Relaxed surfaces of CaCu2Si2 (I4/mmm)

Miller indices refer to the conventional cell with roughly a = 4.0 Å, c = 10.0 Å. A slab's termination, or an adsorbate's site, needn't be the most stable one. Unless it was free, the lattice is the bulk crystal's, which may come from another functional.

A (112) slab (4 Ca, 8 Cu and 8 Si atoms), relaxed in RPBE:
20
Lattice="5.7834 0 0 0 5.8111 0 0 0 23.7574" pbc="T T F"
Si 3.285 0 7.438
Ca 4.297 2.906 8.093
Cu 1.496 1.287 8.313
Cu 1.496 4.524 8.313
Si 5.259 0 8.651
Si 1.84 2.906 9.994
Cu 5.776 1.429 10.588
Cu 5.776 4.382 10.588
Ca 2.93 0 10.729
Si 3.933 2.906 11.213
Si 0.336 0 12.544
Ca 1.338 2.906 13.029
Cu 4.275 1.476 13.169
Cu 4.275 4.335 13.169
Si 2.428 0 13.764
Si 4.792 2.906 15.106
Cu 2.772 1.619 15.445
Cu 2.772 4.193 15.445
Ca 5.755 0 15.664
Si 0.983 2.906 16.32

A (112) slab with H added as an adsorbate (8 Ca, 16 Cu, 1 H and 16 Si atoms), relaxed in RPBE with the first 20 atoms held:
41
Lattice="5.7834 5.8111 0 -5.7834 5.8111 0 0 0 23.7574" pbc="T T F"
Si -2.499 5.811 6.188
Si 3.285 5.811 6.188
Ca -1.487 2.906 6.843
Ca -1.487 8.717 6.843
Cu -4.287 4.524 7.063
Cu 1.496 4.524 7.063
Cu -4.287 7.098 7.063
Cu 1.496 7.098 7.063
Si -0.524 5.811 7.401
Si 5.259 5.811 7.401
Si 1.84 2.906 8.744
Si 1.84 8.717 8.744
Cu -0.007 1.429 9.338
Cu -0.007 4.382 9.338
Cu -0.007 7.24 9.338
Cu -0.007 10.193 9.338
Ca -2.854 5.811 9.479
Ca 2.93 5.811 9.479
Si -1.851 2.906 9.963
Si -1.851 8.717 9.963
Si -5.453 5.816 11.299
Si 0.328 5.806 11.299
Ca 1.341 2.906 11.798
Ca 1.341 8.717 11.802
Cu -1.525 4.334 11.935
Cu -1.489 7.316 11.931
Cu 4.26 7.285 11.931
Cu -1.487 10.117 11.931
Si -3.35 5.84 12.522
Si 2.431 5.783 12.518
Si -1.009 2.904 13.862
Si -1.077 8.719 13.894
Cu -3.02 4.197 14.188
Cu -3.061 7.427 14.25
Cu 2.764 7.42 14.189
Cu 2.721 4.206 14.253
Ca -0.073 5.788 14.386
Ca 5.714 5.834 14.388
Si 0.93 2.907 15.133
Si 0.975 8.709 15.063
H 0.749 8.738 16.56

A (112) slab with H added as an adsorbate (8 Ca, 16 Cu, 1 H and 16 Si atoms), relaxed in RPBE with the first 20 atoms held:
41
Lattice="5.7834 5.8111 0 -5.7834 5.8111 0 0 0 23.7574" pbc="T T F"
Si -2.499 5.811 6.188
Si 3.285 5.811 6.188
Ca -1.487 2.906 6.843
Ca -1.487 8.717 6.843
Cu -4.287 4.524 7.063
Cu 1.496 4.524 7.063
Cu -4.287 7.098 7.063
Cu 1.496 7.098 7.063
Si -0.524 5.811 7.401
Si 5.259 5.811 7.401
Si 1.84 2.906 8.744
Si 1.84 8.717 8.744
Cu -0.007 1.429 9.338
Cu -0.007 4.382 9.338
Cu -0.007 7.24 9.338
Cu -0.007 10.193 9.338
Ca -2.854 5.811 9.479
Ca 2.93 5.811 9.479
Si -1.851 2.906 9.963
Si -1.851 8.717 9.963
Si -5.431 5.811 11.311
Si 0.323 5.811 11.266
Ca 1.357 2.927 11.804
Ca 1.357 8.695 11.804
Cu -1.517 4.336 11.919
Cu 4.266 4.354 11.917
Cu -1.517 7.287 11.919
Cu 4.266 7.268 11.917
Si 2.384 5.811 12.439
Si -3.352 5.811 12.57
Si -0.991 2.857 13.858
Si -0.991 8.766 13.858
Cu -2.986 4.093 14.181
Cu -2.986 7.53 14.181
Cu 2.857 4.413 14.368
Ca -0.085 5.811 14.385
Cu 2.857 7.209 14.368
Ca -5.778 5.811 14.493
Si 1.011 2.992 14.999
Si 1.011 8.63 14.999
H 3.496 5.811 15.202

A (112) slab with CO added as an adsorbate (1 C, 8 Ca, 16 Cu, 1 O and 16 Si atoms), relaxed in RPBE with the first 20 atoms held:
42
Lattice="5.7834 5.8111 0 -5.7834 5.8111 0 0 0 23.7574" pbc="T T F"
Si -2.499 5.811 6.188
Si 3.285 5.811 6.188
Ca -1.487 2.906 6.843
Ca -1.487 8.717 6.843
Cu -4.287 4.524 7.063
Cu 1.496 4.524 7.063
Cu -4.287 7.098 7.063
Cu 1.496 7.098 7.063
Si -0.524 5.811 7.401
Si 5.259 5.811 7.401
Si 1.84 2.906 8.744
Si 1.84 8.717 8.744
Cu -0.007 1.429 9.338
Cu -0.007 4.382 9.338
Cu -0.007 7.24 9.338
Cu -0.007 10.193 9.338
Ca -2.854 5.811 9.479
Ca 2.93 5.811 9.479
Si -1.851 2.906 9.963
Si -1.851 8.717 9.963
Si -5.468 5.8 11.295
Si 0.315 5.822 11.295
Ca 1.326 2.906 11.765
Ca 1.334 8.717 11.803
Cu -1.5 4.327 11.929
Cu 4.251 4.324 11.942
Cu -1.532 7.299 11.942
Cu 4.283 7.295 11.929
Si -3.375 5.79 12.519
Si 2.408 5.832 12.519
Si -1.122 2.906 13.875
Si -0.999 8.717 13.9
Cu 2.811 4.23 14.202
Cu -2.973 7.392 14.202
Cu -3.063 4.223 14.266
Cu 2.72 7.399 14.266
Ca -0.073 5.833 14.397
Ca 5.71 5.79 14.397
Si 1.008 2.906 14.968
Si 0.954 8.717 15.146
C 0.54 2.906 16.709
O 0.216 2.906 17.835

A (112) slab with CO added as an adsorbate (1 C, 8 Ca, 16 Cu, 1 O and 16 Si atoms), relaxed in RPBE with the first 20 atoms held:
42
Lattice="5.7834 5.8111 0 -5.7834 5.8111 0 0 0 23.7574" pbc="T T F"
Si -2.499 5.811 6.188
Si 3.285 5.811 6.188
Ca -1.487 2.906 6.843
Ca -1.487 8.717 6.843
Cu -4.287 4.524 7.063
Cu 1.496 4.524 7.063
Cu -4.287 7.098 7.063
Cu 1.496 7.098 7.063
Si -0.524 5.811 7.401
Si 5.259 5.811 7.401
Si 1.84 2.906 8.744
Si 1.84 8.717 8.744
Cu -0.007 1.429 9.338
Cu -0.007 4.382 9.338
Cu -0.007 7.24 9.338
Cu -0.007 10.193 9.338
Ca -2.854 5.811 9.479
Ca 2.93 5.811 9.479
Si -1.851 2.906 9.963
Si -1.851 8.717 9.963
Si -5.437 5.801 11.288
Si 0.328 5.811 11.295
Ca 1.338 2.906 11.773
Ca 1.361 8.739 11.818
Cu -1.522 4.336 11.934
Cu 4.264 4.349 11.905
Cu -1.52 7.273 11.92
Cu 4.279 7.266 11.9
Si -3.367 5.781 12.507
Si 2.42 5.814 12.521
Si -0.995 2.898 13.828
Si -1.002 8.715 13.833
Cu 2.769 4.177 14.186
Cu -3.019 7.422 14.165
Cu 2.785 7.464 14.172
Ca -0.013 5.805 14.415
Ca 5.73 5.807 14.393
Cu -2.95 4.328 14.452
Si 0.974 2.888 15.044
Si 0.966 8.68 15.033
C -2.532 4.95 16.174
O -2.42 5.167 17.307

A (103) slab (4 Ca, 8 Cu and 8 Si atoms), relaxed in RPBE:
20
Lattice="4.1091 0 0 -2.0545 7.937 0 0 0 24.081" pbc="T T F"
Cu 2.055 1.52 7.819
Si 0 7.09 7.922
Ca 2.055 4.826 8.146
Si 0 2.518 8.349
Cu 0 0.085 8.69
Cu 0.001 6.259 10.191
Si 0.001 3.851 10.339
Ca 2.055 1.541 10.751
Si 2.055 7.147 11.075
Cu 2.055 4.693 11.391
Cu 0 3.163 12.69
Si 0 0.709 13.006
Ca 0 6.315 13.33
Si 2.054 4.005 13.742
Cu 2.054 1.597 13.89
Cu 2.054 7.771 15.391
Si 2.054 5.338 15.732
Ca -0.001 3.03 15.935
Si 2.054 0.766 16.159
Cu 0 6.336 16.262

A (103) slab with H added as an adsorbate (8 Ca, 16 Cu, 1 H and 16 Si atoms), relaxed in RPBE with the first 20 atoms held:
41
Lattice="2.0545 7.937 0 -8.2181 0 0 0 0 24.081" pbc="T T F"
Cu -6.163 1.52 6.569
Cu -2.054 1.52 6.569
Si -4.109 7.09 6.672
Si 0 7.09 6.672
Ca -6.163 4.826 6.896
Ca -2.054 4.826 6.896
Si -4.109 2.518 7.099
Si 0 2.518 7.099
Cu -4.109 0.085 7.44
Cu 0 0.085 7.44
Cu -4.108 6.259 8.941
Cu 0.001 6.259 8.941
Si -4.108 3.851 9.089
Si 0.001 3.851 9.089
Ca -6.163 1.541 9.501
Ca -2.054 1.541 9.501
Si -6.163 7.147 9.825
Si -2.054 7.147 9.825
Cu -6.163 4.693 10.141
Cu -2.054 4.693 10.141
Cu -4.111 3.176 11.441
Cu 0.008 3.176 11.438
Si -4.105 0.727 11.729
Si 0.003 0.725 11.726
Ca -4.105 6.304 12.071
Ca 0.001 6.332 12.087
Si -6.164 4.011 12.502
Si -2.046 3.996 12.494
Cu -6.159 1.612 12.646
Cu -2.049 1.584 12.657
Cu -6.173 7.828 14.134
Cu -2.038 7.821 14.131
Si -6.163 5.388 14.455
Si -2.046 5.38 14.45
Ca -4.096 3.077 14.69
Ca -0.003 3.078 14.694
Si -6.159 0.784 14.867
Si -2.05 0.823 14.954
Cu -4.103 6.362 15.04
Cu 0.004 6.385 15.011
H -6.153 1.893 15.977

A (103) slab with H added as an adsorbate (8 Ca, 16 Cu, 1 H and 16 Si atoms), relaxed in RPBE with the first 20 atoms held:
41
Lattice="2.0545 7.937 0 -8.2181 0 0 0 0 24.081" pbc="T T F"
Cu -6.163 1.52 6.569
Cu -2.054 1.52 6.569
Si -4.109 7.09 6.672
Si 0 7.09 6.672
Ca -6.163 4.826 6.896
Ca -2.054 4.826 6.896
Si -4.109 2.518 7.099
Si 0 2.518 7.099
Cu -4.109 0.085 7.44
Cu 0 0.085 7.44
Cu -4.108 6.259 8.941
Cu 0.001 6.259 8.941
Si -4.108 3.851 9.089
Si 0.001 3.851 9.089
Ca -6.163 1.541 9.501
Ca -2.054 1.541 9.501
Si -6.163 7.147 9.825
Si -2.054 7.147 9.825
Cu -6.163 4.693 10.141
Cu -2.054 4.693 10.141
Cu -4.112 3.149 11.442
Cu 0.007 3.149 11.44
Si -4.121 0.717 11.707
Si 0.016 0.72 11.706
Ca -4.103 6.293 12.067
Ca -0.002 6.294 12.09
Si -6.159 3.985 12.496
Si -2.052 3.97 12.493
Cu -2.05 1.507 12.688
Cu -6.163 1.56 12.68
Cu -6.156 7.855 14.035
Cu -2.05 7.852 14.041
Si -6.164 5.397 14.436
Si -2.044 5.382 14.433
Ca -4.104 3.068 14.715
Ca 0.005 3.071 14.722
Si -6.158 0.786 14.955
Cu -4.101 6.367 14.992
Si -2.046 0.784 15.106
Cu 0.002 6.347 15.083
H 0.009 7.67 16.312

A (103) slab with CO added as an adsorbate (1 C, 8 Ca, 16 Cu, 1 O and 16 Si atoms), relaxed in RPBE with the first 20 atoms held:
42
Lattice="2.0545 7.937 0 -8.2181 0 0 0 0 24.081" pbc="T T F"
Cu -6.163 1.52 6.569
Cu -2.054 1.52 6.569
Si -4.109 7.09 6.672
Si 0 7.09 6.672
Ca -6.163 4.826 6.896
Ca -2.054 4.826 6.896
Si -4.109 2.518 7.099
Si 0 2.518 7.099
Cu -4.109 0.085 7.44
Cu 0 0.085 7.44
Cu -4.108 6.259 8.941
Cu 0.001 6.259 8.941
Si -4.108 3.851 9.089
Si 0.001 3.851 9.089
Ca -6.163 1.541 9.501
Ca -2.054 1.541 9.501
Si -6.163 7.147 9.825
Si -2.054 7.147 9.825
Cu -6.163 4.693 10.141
Cu -2.054 4.693 10.141
Cu 0.01 3.155 11.441
Cu -4.117 3.162 11.451
Si -4.095 0.727 11.713
Si -0.005 0.721 11.711
Ca -4.105 6.289 12.058
Ca -0.002 6.317 12.079
Si -6.172 4.022 12.475
Si -2.041 3.978 12.488
Cu -6.157 1.604 12.654
Cu -2.05 1.557 12.678
Cu -6.195 7.803 14.077
Cu -2.015 7.797 14.07
Si -6.177 5.371 14.428
Si -2.035 5.368 14.437
Ca -4.088 3.071 14.696
Ca -0.012 3.07 14.692
Si -6.157 0.713 14.891
Si -2.05 0.794 14.959
Cu -4.106 6.289 15.022
Cu 0.005 6.37 15.029
C -6.142 1.637 16.423
O -6.127 2.23 17.455

A (103) slab with CO added as an adsorbate (1 C, 8 Ca, 16 Cu, 1 O and 16 Si atoms), relaxed in RPBE with the first 20 atoms held:
42
Lattice="2.0545 7.937 0 -8.2181 0 0 0 0 24.081" pbc="T T F"
Cu -6.163 1.52 6.569
Cu -2.054 1.52 6.569
Si -4.109 7.09 6.672
Si 0 7.09 6.672
Ca -6.163 4.826 6.896
Ca -2.054 4.826 6.896
Si -4.109 2.518 7.099
Si 0 2.518 7.099
Cu -4.109 0.085 7.44
Cu 0 0.085 7.44
Cu -4.108 6.259 8.941
Cu 0.001 6.259 8.941
Si -4.108 3.851 9.089
Si 0.001 3.851 9.089
Ca -6.163 1.541 9.501
Ca -2.054 1.541 9.501
Si -6.163 7.147 9.825
Si -2.054 7.147 9.825
Cu -6.163 4.693 10.141
Cu -2.054 4.693 10.141
Cu -4.106 3.164 11.441
Cu 0.003 3.166 11.435
Si -4.11 0.706 11.759
Si 0.006 0.71 11.764
Ca -4.107 6.32 12.072
Ca 0.004 6.325 12.166
Si -6.156 4.008 12.488
Si -2.053 4.021 12.487
Cu -6.157 1.604 12.648
Cu -2.054 1.625 12.603
Cu -6.156 7.784 14.13
Cu -2.048 7.786 14.129
Si -6.167 5.372 14.436
Si -2.038 5.369 14.445
Ca 0.007 3.045 14.678
Ca -4.102 3.05 14.683
Si -6.156 0.782 14.925
Si -2.045 0.789 14.871
Cu -4.102 6.345 14.995
Cu 0.009 6.331 15.308
C 0.002 6.342 17.186
O -0.006 6.334 18.339
